Relaxed structures: P4/nmm LiOH(001) on Pnma SrGd2O4(001)

3 cells of LiOH(001) on 1 of SrGd2O4(001), with [100] along [010]; the film is strained by −1.5% and −4.4% in the plane and +2.7% along its normal. The learned potential PET-MAD placed the film on the substrate, for up to three pairs of terminations. DFT then relaxed up to 6 Å on each side of the interface, with the rest of the substrate held and the rest of the film rigid, and the same atoms of each slab alone.

The interface (16 Gd, 30 H, 30 Li, 62 O and 8 Sr atoms), relaxed in r2SCAN+rVV10:
146
Lattice="3.4505 0 0 0 10.0542 0 0 0 57.6" pbc="T T F"
O 0.864 5.298 6.948
O 2.588 2.175 7.576
Sr 0.863 7.497 7.707
Gd 2.589 4.376 7.873
Gd 0.863 0.983 8.073
O 2.588 9.358 8.168
O 2.588 6.479 9.19
O 0.862 3.813 9.557
O 0.863 0.709 10.208
Gd 0.862 5.779 10.638
Gd 2.588 9.222 10.594
Sr 2.587 2.591 10.974
O 0.863 7.955 11.401
O 2.588 5.135 11.839
O 2.588 0.107 12.636
O 0.863 2.873 13.082
Sr 2.588 7.541 13.442
Gd 0.863 0.748 13.885
Gd 2.588 4.195 13.906
O 0.863 5.755 14.282
O 0.863 8.743 15.016
O 2.588 1.311 15.449
O 2.588 4.299 16.183
Gd 0.863 5.859 16.559
Gd 2.588 9.307 16.581
Sr 0.863 2.513 17.023
O 2.588 7.181 17.384
O 0.863 9.947 17.829
O 0.863 4.92 18.626
O 2.588 2.154 19.072
Sr 0.863 7.54 19.433
Gd 0.863 0.832 19.897
Gd 2.588 4.28 19.875
O 2.588 9.326 20.272
O 2.588 6.338 21.007
O 0.863 3.716 21.439
O 0.863 0.728 22.174
Gd 2.588 9.222 22.549
Gd 0.863 5.775 22.571
Sr 2.588 2.514 23.013
O 0.863 7.9 23.374
O 2.588 5.135 23.819
O 2.587 0.174 24.541
O 0.865 2.931 25.021
Sr 2.59 7.544 25.428
Gd 0.863 0.776 25.779
Gd 2.591 4.17 25.903
O 0.871 5.723 26.295
O 0.863 8.815 26.852
O 2.58 1.445 27.291
O 2.604 4.268 28.334
Gd 0.868 5.957 28.502
Gd 2.598 9.341 28.459
Sr 0.845 2.466 28.87
O 2.603 7.198 28.908
O 0.856 0.149 29.528
H 2.09 4.619 30.128
H 1.452 1.047 30.704
H 1.311 9.09 30.771
O 1.529 4.96 30.857
O 1.673 1.797 31.331
O 1.647 8.651 31.58
Li 3.33 5.069 31.855
Li 1.642 6.833 31.874
Li 3.363 1.773 32.216
Li 1.603 3.44 32.165
Li 3.356 8.534 32.352
Li 1.662 0.167 32.599
O 3.355 6.654 32.797
O 3.331 3.537 32.955
O 3.381 0.221 33.327
H 3.36 6.5 33.745
H 3.33 3.637 33.91
H 3.389 0.291 34.284
H 1.634 1.826 34.599
H 1.63 5.197 34.597
H 1.623 8.535 34.599
O 1.629 1.831 35.558
O 1.629 5.183 35.558
O 1.629 8.534 35.558
Li 3.354 1.831 36.417
Li 3.354 5.183 36.417
Li 3.354 8.534 36.417
Li 1.629 0.156 36.469
Li 1.629 3.507 36.469
Li 1.629 6.859 36.469
O 3.354 0.155 37.328
O 3.354 3.507 37.328
O 3.354 6.858 37.328
H 3.354 0.157 38.292
H 3.354 3.508 38.292
H 3.354 6.859 38.292
H 1.629 1.832 38.793
H 1.629 5.184 38.793
H 1.629 8.535 38.793
O 1.629 1.831 39.757
O 1.629 5.183 39.757
O 1.629 8.534 39.757
Li 3.354 1.831 40.615
Li 3.354 5.183 40.615
Li 3.354 8.534 40.615
Li 1.629 0.156 40.667
Li 1.629 3.507 40.667
Li 1.629 6.859 40.667
O 3.354 0.155 41.527
O 3.354 3.507 41.527
O 3.354 6.858 41.527
H 3.354 0.157 42.49
H 3.354 3.508 42.49
H 3.354 6.859 42.49
H 1.629 1.832 42.991
H 1.629 5.184 42.991
H 1.629 8.535 42.991
O 1.629 1.831 43.955
O 1.629 5.183 43.955
O 1.629 8.534 43.955
Li 3.354 1.831 44.814
Li 3.354 5.183 44.814
Li 3.354 8.534 44.814
Li 1.629 0.156 44.866
Li 1.629 3.507 44.866
Li 1.629 6.859 44.866
O 3.354 0.155 45.725
O 3.354 3.507 45.725
O 3.354 6.858 45.725
H 3.346 0.152 46.684
H 3.346 3.504 46.684
H 3.346 6.855 46.684
H 1.617 1.829 47.185
H 1.617 5.18 47.185
H 1.617 8.532 47.185
O 1.632 1.835 48.145
O 1.632 5.187 48.145
O 1.632 8.538 48.145
Li 3.355 1.835 48.997
Li 3.355 5.186 48.997
Li 3.355 8.537 48.997
Li 1.63 0.16 49.063
Li 1.63 3.511 49.063
Li 1.63 6.862 49.063
O 3.356 0.158 49.91
O 3.356 3.509 49.91
O 3.356 6.861 49.91
H 3.353 0.155 50.865
H 3.353 3.506 50.865
H 3.353 6.858 50.865

The strained slab of P4/nmm LiOH(001) alone (30 H, 30 Li and 30 O atoms), relaxed in r2SCAN+rVV10:
90
Lattice="3.4505 0 0 0 10.0542 0 0 0 33.6" pbc="T T F"
H 1.624 1.796 6.58
H 1.624 5.15 6.577
H 1.623 8.502 6.575
O 1.627 1.801 7.535
O 1.627 5.154 7.532
O 1.625 8.505 7.531
Li 1.625 0.126 8.446
Li 3.352 1.802 8.383
Li 1.626 3.48 8.445
Li 3.352 5.156 8.38
Li 1.624 6.831 8.445
Li 3.35 8.506 8.376
O 3.352 0.125 9.298
O 3.352 3.48 9.298
O 3.35 6.832 9.297
H 3.339 0.114 10.257
H 3.339 3.476 10.258
H 3.339 6.826 10.257
H 1.634 1.794 10.759
H 1.635 5.146 10.759
H 1.634 8.498 10.759
O 1.641 1.798 11.718
O 1.641 5.15 11.718
O 1.641 8.501 11.718
Li 1.641 0.123 12.629
Li 3.366 1.798 12.576
Li 1.641 3.474 12.629
Li 3.366 5.15 12.576
Li 1.641 6.825 12.629
Li 3.366 8.501 12.576
O 3.366 0.122 13.488
O 3.366 3.474 13.488
O 3.366 6.825 13.488
H 3.367 0.123 14.451
H 3.367 3.475 14.451
H 3.367 6.826 14.451
H 1.641 1.799 14.952
H 1.641 5.151 14.952
H 1.641 8.502 14.952
O 1.641 1.798 15.916
O 1.641 5.15 15.916
O 1.641 8.501 15.916
Li 1.641 0.123 16.827
Li 3.366 1.798 16.775
Li 1.641 3.474 16.827
Li 3.366 5.15 16.775
Li 1.641 6.825 16.827
Li 3.366 8.501 16.775
O 3.366 0.122 17.686
O 3.366 3.474 17.686
O 3.366 6.825 17.686
H 3.367 0.123 18.65
H 3.367 3.475 18.65
H 3.367 6.826 18.65
H 1.641 1.799 19.151
H 1.641 5.151 19.151
H 1.641 8.502 19.151
O 1.641 1.798 20.114
O 1.641 5.15 20.114
O 1.641 8.501 20.114
Li 1.641 0.123 21.025
Li 3.366 1.798 20.973
Li 1.641 3.474 21.025
Li 3.366 5.15 20.973
Li 1.641 6.825 21.025
Li 3.366 8.501 20.973
O 3.366 0.122 21.884
O 3.366 3.474 21.884
O 3.366 6.825 21.884
H 3.359 0.119 22.844
H 3.359 3.47 22.844
H 3.359 6.822 22.844
H 1.63 1.796 23.345
H 1.63 5.147 23.345
H 1.63 8.498 23.345
O 1.644 1.802 24.304
O 1.644 5.154 24.304
O 1.644 8.505 24.304
Li 1.642 0.126 25.222
Li 3.368 1.801 25.157
Li 1.642 3.478 25.222
Li 3.368 5.153 25.157
Li 1.642 6.829 25.222
Li 3.368 8.504 25.157
O 3.368 0.125 26.07
O 3.368 3.476 26.07
O 3.368 6.828 26.07
H 3.366 0.122 27.025
H 3.366 3.473 27.025
H 3.366 6.824 27.025
